Relaxed structures from a DFT study of Si at the coincidence interface of Rh(111) with Al-terminated α-Al2O3(0001)

They can include metastable forms and reference structures, such as a clean host or a free molecule. Learned potentials proposed many of the starting structures, and made any amorphous part.

A periodic cell (Al32O48Rh83Si), relaxed in r2SCAN with the first 28 atoms held:
164
Lattice="8.0621 4.6547 0 -8.0621 4.6547 0 0 0 24.9" pbc="T T T"
O 1.308 0.843 20.363
O 2.65 3.04 20.363
O 0.077 3.103 20.363
O -2.723 3.17 20.363
O 5.339 3.17 20.363
O -3.954 5.43 20.363
O -1.381 5.367 20.363
O 4.108 5.43 20.363
O 6.681 5.367 20.363
O 1.308 5.498 20.363
O 2.65 7.694 20.363
O 0.077 7.758 20.363
Al -1.342 2.329 20.955
Al -5.374 4.656 20.955
Al 2.689 4.656 20.955
Al -1.342 6.983 20.955
Rh 0.012 1.549 23.277
Rh 2.687 1.564 23.277
Rh -4.019 3.876 23.277
Rh -1.344 3.892 23.277
Rh 1.336 3.872 23.277
Rh 4.043 3.876 23.277
Rh 6.718 3.892 23.277
Rh -2.695 6.2 23.277
Rh 0.012 6.203 23.277
Rh 2.687 6.219 23.277
Rh 5.367 6.2 23.277
Rh 1.336 8.527 23.277
Rh -1.344 0.789 0.539
Rh -5.374 3.116 0.54
Rh -2.68 3.096 0.538
Rh -0.015 3.098 0.539
Rh 2.687 3.117 0.54
Rh -6.711 5.423 0.54
Rh -4.044 5.426 0.54
Rh -1.345 5.443 0.54
Rh 1.353 5.423 0.54
Rh 4.017 5.426 0.538
Rh -2.679 7.752 0.54
Rh -0.014 7.755 0.539
Rh -0.001 0 2.712
Rh -4.033 2.328 2.71
Rh -1.347 2.329 2.727
Rh 1.341 2.329 2.704
Rh 4.028 2.329 2.708
Rh -5.378 4.656 2.725
Rh -2.69 4.659 2.709
Rh -0.002 4.656 2.707
Rh 2.683 4.655 2.73
Rh 5.372 4.657 2.706
Rh -1.346 6.983 2.725
Rh 1.341 6.983 2.704
Rh -2.692 1.554 4.92
Rh -0.002 1.553 4.913
Rh 2.684 1.553 4.917
Rh -6.723 3.881 4.917
Rh -4.035 3.882 4.916
Rh -1.348 3.881 4.915
Rh 1.342 3.881 4.918
Rh 4.026 3.88 4.915
Rh 6.715 3.879 4.913
Rh -2.691 6.205 4.917
Rh -0.004 6.206 4.917
Rh 2.681 6.208 4.916
Rh -1.345 0.776 7.108
Rh 1.336 0.782 7.122
Rh -5.394 3.114 7.093
Rh -2.693 3.106 7.117
Rh 0.013 3.114 7.087
Rh 2.692 3.105 7.126
Rh -4.039 5.427 7.125
Rh -1.343 5.426 7.126
Rh 1.343 5.436 7.125
Rh 4.023 5.432 7.116
Rh -2.691 7.738 7.087
Rh -0.013 7.761 7.122
Rh -1.344 2.336 9.268
Rh 1.337 2.334 9.289
Rh 4.033 2.329 9.325
Rh 5.367 4.649 9.259
Rh -8.061 4.653 9.321
Rh -5.384 4.657 9.298
Rh -2.693 4.664 9.295
Rh -0.002 4.65 9.325
Rh 2.675 4.652 9.309
Rh -1.354 6.983 9.304
Rh 1.336 6.987 9.284
Rh 4.021 6.987 9.314
Si 5.444 6.164 11.165
Rh 2.609 1.511 11.491
Rh -0.048 1.608 11.483
Rh -1.47 3.779 11.503
Rh 1.409 3.832 11.482
Rh -4.035 3.916 11.493
Rh 6.639 3.892 11.485
Rh 4.055 4.036 11.504
Rh -2.619 6.165 11.48
Rh 2.646 6.189 11.492
Rh -0.005 6.291 11.492
Rh 1.393 8.5 11.481
Al 4.033 2.331 13.414
Al -0.008 4.647 13.414
Al 8.058 4.655 13.44
Al 4.059 6.96 13.447
O 2.571 1.52 13.805
O 0.027 1.669 13.822
O -1.467 3.842 13.817
O 1.425 3.79 13.808
O 6.595 3.85 13.815
O -3.996 3.984 13.814
O 4.06 3.997 13.812
O -2.605 6.117 13.811
O 2.574 6.177 13.813
O 0.03 6.318 13.806
O 1.427 8.444 13.814
O 5.444 6.114 13.91
Al -1.348 2.324 14.812
Al -5.372 4.652 14.787
Al 2.684 4.652 14.793
Al -1.346 6.983 14.789
Al 1.342 2.326 15.048
Al 1.345 6.981 15.047
Al -2.687 4.653 15.056
Al 5.374 4.665 15.069
O -1.33 0.872 16.006
O -2.599 3.062 16.005
O -0.084 3.061 15.98
O -5.367 3.199 15.977
O 2.692 3.196 15.973
O -6.635 5.375 15.975
O -4.119 5.387 15.975
O 1.421 5.377 15.973
O 3.931 5.378 16
O -1.337 5.53 15.976
O -2.606 7.705 15.979
O -0.086 7.715 15.974
Al -4.03 2.329 16.92
Al 4.03 2.328 16.914
Al -8.057 4.653 16.92
Al 0.001 4.655 16.915
Al -1.342 2.326 17.404
Al -5.373 4.655 17.393
Al 2.691 4.658 17.396
Al -1.344 6.982 17.394
O 0.024 1.446 18.192
O 2.771 1.622 18.185
O -4.013 3.774 18.189
O 4.051 3.77 18.188
O 1.245 3.918 18.186
O 6.804 3.947 18.19
O -1.257 3.951 18.191
O 0.02 6.101 18.185
O -2.789 6.242 18.185
O 5.272 6.243 18.193
O 2.769 6.279 18.19
O 1.244 8.571 18.185
Al 1.346 2.329 19.242
Al -2.686 4.655 19.242
Al 5.376 4.655 19.243
Al 1.345 6.983 19.242
Al 0.001 0.002 19.495
Al -4.03 2.328 19.496
Al 4.032 2.328 19.493
Al 0.002 4.656 19.494

A periodic cell (Al32O48Rh84Si), relaxed in r2SCAN with the first 28 atoms held:
165
Lattice="8.0621 4.6547 0 -8.0621 4.6547 0 0 0 24.9" pbc="T T T"
O 1.308 0.843 20.363
O 2.65 3.04 20.363
O 0.077 3.103 20.363
O -2.723 3.17 20.363
O 5.339 3.17 20.363
O -3.954 5.43 20.363
O -1.381 5.367 20.363
O 4.108 5.43 20.363
O 6.681 5.367 20.363
O 1.308 5.498 20.363
O 2.65 7.694 20.363
O 0.077 7.758 20.363
Al -1.342 2.329 20.955
Al -5.374 4.656 20.955
Al 2.689 4.656 20.955
Al -1.342 6.983 20.955
Rh 0.012 1.549 23.277
Rh 2.687 1.564 23.277
Rh -4.019 3.876 23.277
Rh -1.344 3.892 23.277
Rh 1.336 3.872 23.277
Rh 4.043 3.876 23.277
Rh 6.718 3.892 23.277
Rh -2.695 6.2 23.277
Rh 0.012 6.203 23.277
Rh 2.687 6.219 23.277
Rh 5.367 6.2 23.277
Rh 1.336 8.527 23.277
Rh -1.343 0.788 0.514
Rh -5.373 3.115 0.514
Rh -2.678 3.095 0.514
Rh -0.013 3.099 0.511
Rh 2.689 3.116 0.511
Rh -6.709 5.422 0.511
Rh -4.043 5.426 0.513
Rh -1.343 5.443 0.514
Rh 1.353 5.423 0.514
Rh 4.019 5.427 0.514
Rh -2.677 7.75 0.514
Rh -0.012 7.753 0.513
Rh 0.003 0.001 2.66
Rh -4.031 2.328 2.661
Rh -1.342 2.328 2.675
Rh 1.344 2.328 2.656
Rh 4.03 2.329 2.659
Rh -5.375 4.656 2.675
Rh -2.689 4.656 2.656
Rh -0.001 4.652 2.659
Rh 2.687 4.654 2.675
Rh 5.377 4.656 2.656
Rh -1.343 6.983 2.676
Rh 1.344 6.98 2.656
Rh -2.689 1.553 4.845
Rh 0 1.55 4.839
Rh 2.689 1.552 4.84
Rh -4.03 3.878 4.845
Rh -1.346 3.881 4.84
Rh 1.343 3.88 4.84
Rh 4.034 3.881 4.839
Rh -2.687 6.209 4.843
Rh -0.001 6.205 4.842
Rh 2.689 6.208 4.845
Rh -1.342 8.533 4.842
Rh 1.344 8.531 4.84
Rh -1.339 0.776 7.022
Rh -2.7 3.109 7.018
Rh -0.008 3.109 7.006
Rh 2.698 3.109 7.006
Rh 5.385 3.11 7.019
Rh -6.717 5.421 7.006
Rh -4.031 5.434 7.021
Rh -1.353 5.435 7.018
Rh 1.343 5.428 7.022
Rh 4.043 5.44 7.018
Rh 0.002 7.748 7.018
Rh 2.691 7.743 7.018
Rh -1.359 2.34 9.149
Rh 1.344 2.327 9.098
Rh -5.377 4.635 9.149
Rh -4.03 2.327 9.236
Rh 4.052 2.349 9.169
Rh -2.697 4.652 9.176
Rh -0.029 4.663 9.167
Rh 2.706 4.663 9.151
Rh 5.378 4.664 9.176
Rh -1.344 6.983 9.182
Rh 1.351 6.974 9.176
Rh 0.009 9.28 9.168
Rh -0.016 1.528 11.236
Rh 1.328 3.903 11.235
Rh -5.349 6.204 11.236
Rh -2.634 1.52 11.387
Rh -6.656 3.845 11.357
Rh -1.407 3.838 11.358
Rh 6.646 3.842 11.364
Rh -4.034 3.941 11.386
Rh 4.025 3.951 11.359
Rh -2.623 6.163 11.363
Rh 2.632 6.173 11.387
Rh 0.002 6.284 11.363
Si 1.344 2.328 12.971
Al -0.002 4.695 13.317
Al -3.994 6.965 13.317
Al -0.032 9.287 13.317
Al -4.03 2.328 13.386
O 6.599 3.859 13.845
O -4.017 4.002 13.831
O -2.609 6.112 13.846
O 5.475 6.134 13.83
O 2.575 6.157 13.83
O 0.044 6.321 13.846
O -6.658 3.844 13.867
O -1.403 3.846 13.866
O 4.033 3.949 13.866
O 0.159 1.624 14.031
O 2.547 1.654 14.031
O 1.327 3.706 14.032
Al -1.362 2.342 14.847
Al -5.376 4.632 14.847
Al 2.71 4.665 14.847
Al -1.343 6.982 14.802
Al 5.379 4.649 15.051
Al -2.683 4.661 15.051
Al 1.337 6.983 15.051
Al 1.345 2.328 15.554
O -1.334 0.878 16.003
O -2.615 3.063 16.004
O -5.374 3.186 16.004
O -4.123 5.388 16.004
O 1.428 5.373 16.004
O 3.961 5.39 16.004
O -1.346 5.535 16.011
O -2.594 7.71 16.011
O -0.088 7.704 16.011
O -0.139 3.066 16.12
O 2.725 3.244 16.12
O -6.614 5.329 16.12
Al -4.03 2.328 16.924
Al -0.013 4.701 16.957
Al -3.984 6.972 16.957
Al -0.031 9.276 16.957
Al -1.343 6.983 17.4
Al -1.355 2.339 17.45
Al -5.377 4.639 17.45
Al 2.705 4.661 17.45
O 0.018 1.442 18.211
O 2.776 1.622 18.211
O -4.006 3.769 18.204
O 4.068 3.774 18.224
O 1.24 3.921 18.211
O 6.798 3.945 18.206
O -1.269 3.963 18.224
O 0.018 6.107 18.206
O -2.781 6.242 18.206
O 5.268 6.242 18.204
O 2.773 6.283 18.204
O 1.236 8.556 18.224
Al 1.345 2.329 19.267
Al -2.686 4.657 19.258
Al 5.377 4.655 19.258
Al 1.344 6.983 19.258
Al -4.03 2.328 19.503
Al 4.034 2.331 19.511
Al -8.059 4.654 19.511
Al -0.001 4.656 19.511

A periodic cell (Al32O48Rh83Si), relaxed in r2SCAN with the first 28 atoms held:
164
Lattice="8.0621 4.6547 0 -8.0621 4.6547 0 0 0 24.9" pbc="T T T"
O 1.308 0.843 20.363
O 2.65 3.04 20.363
O 0.077 3.103 20.363
O -2.723 3.17 20.363
O 5.339 3.17 20.363
O -3.954 5.43 20.363
O -1.381 5.367 20.363
O 4.108 5.43 20.363
O 6.681 5.367 20.363
O 1.308 5.498 20.363
O 2.65 7.694 20.363
O 0.077 7.758 20.363
Al -1.342 2.329 20.955
Al -5.374 4.656 20.955
Al 2.689 4.656 20.955
Al -1.342 6.983 20.955
Rh 0.012 1.549 23.277
Rh 2.687 1.564 23.277
Rh -4.019 3.876 23.277
Rh -1.344 3.892 23.277
Rh 1.336 3.872 23.277
Rh 4.043 3.876 23.277
Rh 6.718 3.892 23.277
Rh -2.695 6.2 23.277
Rh 0.012 6.203 23.277
Rh 2.687 6.219 23.277
Rh 5.367 6.2 23.277
Rh 1.336 8.527 23.277
Rh -1.344 0.787 0.545
Rh -5.375 3.116 0.541
Rh -2.676 3.096 0.541
Rh -0.01 3.097 0.544
Rh 2.686 3.115 0.544
Rh -6.708 5.425 0.544
Rh -4.041 5.425 0.544
Rh -1.344 5.443 0.542
Rh 1.353 5.425 0.545
Rh 4.02 5.425 0.54
Rh -2.678 7.752 0.542
Rh -0.011 7.753 0.541
Rh -0.001 0.001 2.712
Rh -4.031 2.328 2.711
Rh -1.344 2.326 2.73
Rh 1.344 2.328 2.719
Rh 4.031 2.327 2.712
Rh -5.373 4.656 2.73
Rh -2.683 4.653 2.717
Rh 0.001 4.655 2.712
Rh 2.686 4.657 2.73
Rh 5.37 4.652 2.718
Rh -1.343 6.983 2.731
Rh 1.343 6.988 2.717
Rh -2.684 1.557 4.924
Rh 0.003 1.554 4.929
Rh 2.684 1.553 4.929
Rh -4.036 3.88 4.923
Rh -1.347 3.881 4.919
Rh 1.344 3.876 4.93
Rh 4.033 3.881 4.918
Rh -2.691 6.211 4.924
Rh -0.002 6.201 4.923
Rh 2.689 6.201 4.923
Rh -1.339 8.535 4.923
Rh 1.343 8.531 4.919
Rh -1.345 0.776 7.123
Rh 1.344 0.795 7.15
Rh -5.375 3.103 7.127
Rh -2.686 3.105 7.127
Rh 0.016 3.096 7.149
Rh 2.673 3.095 7.148
Rh 5.375 3.105 7.129
Rh -4.029 5.43 7.123
Rh -1.344 5.431 7.128
Rh 1.345 5.434 7.124
Rh 4.032 5.431 7.127
Rh 0.001 7.759 7.128
Rh 0.014 0.028 9.317
Rh -4.03 2.328 9.321
Rh -1.311 2.329 9.297
Si 1.343 2.328 9.333
Rh 4.002 2.325 9.316
Rh 0.017 4.632 9.316
Rh 2.671 4.628 9.296
Rh -5.39 4.682 9.296
Rh -2.686 4.654 9.289
Rh 5.373 4.654 9.289
Rh -1.343 6.983 9.299
Rh 1.344 6.984 9.289
Rh 2.616 1.519 11.438
Rh 0.005 1.628 11.44
Rh 1.405 3.835 11.438
Rh -6.644 3.839 11.484
Rh -1.418 3.833 11.483
Rh 6.634 3.835 11.48
Rh -4.026 3.964 11.476
Rh 4.026 3.964 11.483
Rh -2.609 6.157 11.48
Rh 2.609 6.169 11.475
Rh 5.445 6.159 11.476
Rh 0.003 6.299 11.48
Al -0.001 0.007 13.415
Al -4.031 2.328 13.417
Al 0.007 4.653 13.414
Al -4.035 6.978 13.414
O 2.567 1.526 13.815
O 0.038 1.67 13.815
O 1.427 3.788 13.816
O -1.458 3.851 13.809
O 6.602 3.851 13.809
O -3.998 3.997 13.81
O 4.064 3.993 13.809
O -2.604 6.12 13.81
O 5.461 6.12 13.81
O 2.57 6.176 13.81
O 0.034 6.322 13.809
O 1.426 8.449 13.809
Al -1.341 2.328 14.788
Al -5.375 4.658 14.788
Al 2.686 4.653 14.788
Al -1.343 6.983 14.787
Al 1.344 2.328 15.047
Al -2.687 4.655 15.047
Al 5.375 4.655 15.047
Al 1.344 6.983 15.047
O -1.337 0.873 15.976
O -2.605 3.05 15.974
O -0.087 3.06 15.979
O -5.368 3.201 15.974
O 2.694 3.202 15.979
O -6.636 5.377 15.979
O -4.117 5.387 15.976
O 1.426 5.378 15.976
O 3.945 5.388 15.974
O -1.337 5.529 15.975
O -2.605 7.705 15.975
O -0.087 7.715 15.975
Al 0.001 0.001 16.913
Al -4.03 2.328 16.912
Al 4.032 2.328 16.913
Al 0.001 4.656 16.913
Al -1.342 2.329 17.392
Al -5.374 4.656 17.392
Al 2.688 4.655 17.392
Al -1.343 6.983 17.392
O 0.02 1.445 18.185
O 2.772 1.623 18.186
O -4.011 3.773 18.184
O 4.052 3.773 18.185
O 1.242 3.917 18.185
O 6.802 3.95 18.184
O -1.26 3.95 18.185
O 0.02 6.101 18.184
O -2.788 6.244 18.184
O 5.274 6.244 18.184
O 2.772 6.277 18.184
O 1.243 8.571 18.185
Al 1.345 2.329 19.242
Al -2.686 4.655 19.242
Al 5.376 4.656 19.242
Al 1.345 6.983 19.242
Al 0.001 0.001 19.493
Al -4.03 2.328 19.493
Al 4.032 2.328 19.493
Al 0.001 4.656 19.493

A periodic cell (Al32O48Rh83Si), relaxed in r2SCAN with the first 28 atoms held:
164
Lattice="8.0621 4.6547 0 -8.0621 4.6547 0 0 0 24.9" pbc="T T T"
O 1.308 0.843 20.363
O 2.65 3.04 20.363
O 0.077 3.103 20.363
O -2.723 3.17 20.363
O 5.339 3.17 20.363
O -3.954 5.43 20.363
O -1.381 5.367 20.363
O 4.108 5.43 20.363
O 6.681 5.367 20.363
O 1.308 5.498 20.363
O 2.65 7.694 20.363
O 0.077 7.758 20.363
Al -1.342 2.329 20.955
Al -5.374 4.656 20.955
Al 2.689 4.656 20.955
Al -1.342 6.983 20.955
Rh 0.012 1.549 23.277
Rh 2.687 1.564 23.277
Rh -4.019 3.876 23.277
Rh -1.344 3.892 23.277
Rh 1.336 3.872 23.277
Rh 4.043 3.876 23.277
Rh 6.718 3.892 23.277
Rh -2.695 6.2 23.277
Rh 0.012 6.203 23.277
Rh 2.687 6.219 23.277
Rh 5.367 6.2 23.277
Rh 1.336 8.527 23.277
Rh -1.343 0.79 0.544
Rh -5.373 3.117 0.541
Rh -2.676 3.095 0.543
Rh -0.013 3.098 0.543
Rh 2.688 3.117 0.541
Rh -6.707 5.422 0.545
Rh -4.043 5.425 0.54
Rh -1.343 5.446 0.545
Rh 1.354 5.422 0.541
Rh 4.018 5.425 0.545
Rh -2.677 7.751 0.541
Rh -0.013 7.753 0.54
Rh 0.001 0.001 2.711
Rh -4.031 2.327 2.711
Rh -1.343 2.328 2.739
Rh 1.344 2.327 2.709
Rh 4.031 2.328 2.711
Rh -5.37 4.652 2.738
Rh -2.687 4.656 2.708
Rh -0.001 4.655 2.711
Rh 2.683 4.652 2.738
Rh 5.373 4.655 2.709
Rh -1.344 6.988 2.738
Rh 1.344 6.982 2.708
Rh -2.684 1.553 4.928
Rh -0.002 1.554 4.928
Rh 2.683 1.556 4.923
Rh -4.032 3.88 4.92
Rh -1.345 3.876 4.928
Rh 1.345 3.88 4.92
Rh 4.037 3.88 4.923
Rh 6.718 3.878 4.92
Rh -2.689 6.202 4.923
Rh 0.002 6.202 4.922
Rh 2.69 6.211 4.922
Rh 1.338 8.535 4.923
Rh -1.342 0.796 7.147
Rh -5.373 3.106 7.127
Rh -2.671 3.093 7.147
Rh -0.017 3.096 7.145
Rh 2.689 3.106 7.127
Rh -6.715 5.429 7.123
Rh -4.033 5.431 7.127
Rh -1.343 5.435 7.122
Rh 1.346 5.429 7.127
Rh 4.028 5.43 7.122
Rh -2.686 7.757 7.127
Rh -0.002 7.758 7.127
Rh -0.013 0.027 9.316
Rh -4 2.326 9.316
Si -1.344 2.328 9.348
Rh 1.311 2.326 9.283
Rh 4.031 2.328 9.32
Rh -2.671 4.628 9.283
Rh -0.018 4.631 9.315
Rh -5.373 4.655 9.301
Rh 2.686 4.654 9.301
Rh 5.391 4.684 9.284
Rh -1.344 6.985 9.301
Rh 1.344 6.982 9.284
Rh -2.624 1.516 11.437
Rh -0.002 1.625 11.436
Rh -1.408 3.84 11.435
Rh -6.638 3.833 11.479
Rh 1.413 3.831 11.482
Rh 6.64 3.842 11.483
Rh -4.025 3.963 11.483
Rh 4.029 3.964 11.476
Rh -5.449 6.161 11.475
Rh -2.613 6.165 11.476
Rh 2.606 6.159 11.479
Rh -0.001 6.299 11.479
Al 0.003 0.007 13.413
Al 4.031 2.328 13.416
Al -0.007 4.653 13.413
Al 4.037 6.977 13.414
O 2.569 1.523 13.809
O 0.03 1.671 13.813
O -1.461 3.845 13.813
O 1.426 3.794 13.808
O 6.604 3.851 13.807
O -3.997 3.993 13.808
O 4.065 3.997 13.809
O -2.602 6.119 13.808
O 5.464 6.122 13.813
O 2.572 6.178 13.809
O 0.034 6.322 13.809
O 1.427 8.448 13.809
Al -1.343 2.328 14.791
Al -5.374 4.655 14.787
Al 2.687 4.655 14.787
Al -1.343 6.983 14.787
Al 1.341 2.327 15.045
Al -2.684 4.653 15.045
Al 5.376 4.658 15.045
Al 1.344 6.983 15.045
O -1.338 0.873 15.979
O -2.605 3.051 15.978
O -0.086 3.06 15.978
O -5.368 3.201 15.974
O 2.693 3.201 15.973
O -6.636 5.377 15.975
O -4.117 5.388 15.973
O 1.426 5.378 15.974
O 3.944 5.387 15.975
O -1.337 5.529 15.975
O -2.605 7.706 15.973
O -0.086 7.715 15.974
Al 0.001 0.001 16.913
Al -4.03 2.328 16.913
Al 4.032 2.328 16.911
Al 0.001 4.656 16.913
Al -1.343 2.328 17.394
Al -5.374 4.656 17.392
Al 2.689 4.655 17.392
Al -1.343 6.982 17.392
O 0.021 1.445 18.185
O 2.771 1.623 18.184
O -4.011 3.773 18.184
O 4.052 3.773 18.184
O 1.243 3.917 18.184
O 6.802 3.949 18.185
O -1.26 3.95 18.185
O 0.02 6.1 18.184
O -2.789 6.244 18.184
O 5.273 6.244 18.185
O 2.771 6.277 18.184
O 1.242 8.571 18.184
Al 1.345 2.329 19.242
Al -2.686 4.656 19.242
Al 5.376 4.655 19.242
Al 1.345 6.983 19.242
Al 0.001 0.001 19.493
Al -4.03 2.328 19.493
Al 4.032 2.328 19.493
Al 0.001 4.656 19.493

A periodic cell (Al32O48Rh83Si), relaxed in r2SCAN with the first 28 atoms held:
164
Lattice="8.0621 4.6547 0 -8.0621 4.6547 0 0 0 24.9" pbc="T T T"
O 1.308 0.843 20.363
O 2.65 3.04 20.363
O 0.077 3.103 20.363
O -2.723 3.17 20.363
O 5.339 3.17 20.363
O -3.954 5.43 20.363
O -1.381 5.367 20.363
O 4.108 5.43 20.363
O 6.681 5.367 20.363
O 1.308 5.498 20.363
O 2.65 7.694 20.363
O 0.077 7.758 20.363
Al -1.342 2.329 20.955
Al -5.374 4.656 20.955
Al 2.689 4.656 20.955
Al -1.342 6.983 20.955
Rh 0.012 1.549 23.277
Rh 2.687 1.564 23.277
Rh -4.019 3.876 23.277
Rh -1.344 3.892 23.277
Rh 1.336 3.872 23.277
Rh 4.043 3.876 23.277
Rh 6.718 3.892 23.277
Rh -2.695 6.2 23.277
Rh 0.012 6.203 23.277
Rh 2.687 6.219 23.277
Rh 5.367 6.2 23.277
Rh 1.336 8.527 23.277
Rh -1.341 0.788 0.543
Rh -5.372 3.114 0.544
Rh -2.679 3.095 0.541
Rh -0.012 3.101 0.544
Rh 2.69 3.115 0.542
Rh -6.71 5.422 0.543
Rh -4.043 5.427 0.541
Rh -1.342 5.443 0.541
Rh 1.353 5.422 0.542
Rh 4.019 5.427 0.541
Rh -2.679 7.749 0.545
Rh -0.012 7.755 0.543
Rh 0 0 2.719
Rh -4.027 2.325 2.721
Rh -1.343 2.329 2.728
Rh 1.342 2.329 2.708
Rh 4.026 2.325 2.721
Rh -5.374 4.654 2.728
Rh -2.688 4.655 2.709
Rh 0 4.66 2.721
Rh 2.687 4.655 2.731
Rh 5.374 4.654 2.708
Rh -1.345 6.983 2.729
Rh 1.345 6.983 2.708
Rh 0 1.549 4.923
Rh -2.688 1.552 4.922
Rh 2.688 1.552 4.921
Rh -6.721 3.88 4.924
Rh -4.034 3.883 4.922
Rh -1.347 3.875 4.923
Rh 1.345 3.875 4.923
Rh 4.034 3.883 4.923
Rh 6.72 3.881 4.924
Rh -2.682 6.207 4.924
Rh 0 6.205 4.921
Rh 2.682 6.207 4.923
Rh -1.324 0.767 7.14
Rh 1.327 0.766 7.139
Rh -5.374 3.105 7.12
Rh -2.688 3.101 7.129
Rh -0.001 3.104 7.12
Rh 2.689 3.103 7.129
Rh 5.376 3.103 7.121
Rh -4.033 5.433 7.129
Rh -1.34 5.432 7.129
Rh 1.343 5.43 7.13
Rh 4.031 5.433 7.129
Rh 0 7.779 7.139
Rh -4.031 2.328 9.32
Rh -1.327 2.3 9.292
Rh 1.325 2.3 9.28
Rh 4.03 2.328 9.319
Rh -5.409 4.654 9.292
Rh -2.687 4.655 9.284
Rh 0 4.656 9.32
Rh 2.688 4.655 9.298
Rh 5.408 4.654 9.28
Rh -1.327 7.013 9.293
Rh 1.329 7.011 9.279
Si 0 0.001 9.471
Rh 2.616 1.512 11.481
Rh 0 1.621 11.468
Rh -1.415 3.842 11.471
Rh 1.412 3.838 11.472
Rh 6.656 3.845 11.468
Rh -4.029 3.958 11.471
Rh 4.032 3.958 11.473
Rh -2.622 6.165 11.471
Rh 2.616 6.166 11.472
Rh 5.441 6.166 11.483
Rh 0 6.285 11.483
Rh 1.403 8.497 11.467
Al 0.001 0.001 13.441
Al -4.032 2.329 13.416
Al 4.033 2.329 13.416
Al 0 4.653 13.416
O 2.571 1.524 13.812
O 0.033 1.67 13.808
O 1.428 3.792 13.815
O 6.601 3.849 13.808
O -1.461 3.851 13.815
O -3.997 3.996 13.815
O 4.066 3.995 13.815
O -2.603 6.12 13.815
O 5.458 6.12 13.812
O 2.57 6.178 13.815
O 0.034 6.322 13.812
O 1.43 8.447 13.808
Al -1.344 2.329 14.789
Al -5.373 4.655 14.789
Al 2.688 4.655 14.79
Al -1.344 6.982 14.789
Al 1.345 2.33 15.048
Al -2.687 4.656 15.049
Al 5.373 4.655 15.048
Al 1.346 6.981 15.048
O -1.336 0.872 15.973
O -2.605 3.05 15.978
O -0.087 3.059 15.977
O -5.369 3.202 15.977
O 2.694 3.201 15.978
O -6.638 5.378 15.973
O -4.118 5.388 15.978
O 1.426 5.378 15.978
O 3.944 5.388 15.978
O -1.337 5.529 15.978
O -2.604 7.705 15.977
O -0.086 7.717 15.973
Al 0.001 0.001 16.915
Al -4.03 2.328 16.915
Al 4.032 2.328 16.915
Al 0.001 4.655 16.915
Al -1.343 2.329 17.394
Al -5.373 4.655 17.394
Al 2.688 4.655 17.394
Al -1.343 6.982 17.394
O 0.02 1.446 18.184
O 2.771 1.623 18.185
O -4.01 3.772 18.185
O 4.052 3.773 18.185
O 1.242 3.917 18.185
O -1.26 3.951 18.186
O 6.803 3.95 18.184
O 0.021 6.101 18.185
O -2.789 6.244 18.185
O 5.274 6.243 18.185
O 2.772 6.277 18.185
O 1.242 8.572 18.184
Al 1.345 2.329 19.243
Al -2.686 4.656 19.243
Al 5.376 4.656 19.243
Al 1.345 6.983 19.243
Al 0.001 0.001 19.494
Al -4.03 2.328 19.494
Al 4.032 2.328 19.494
Al 0.001 4.656 19.494
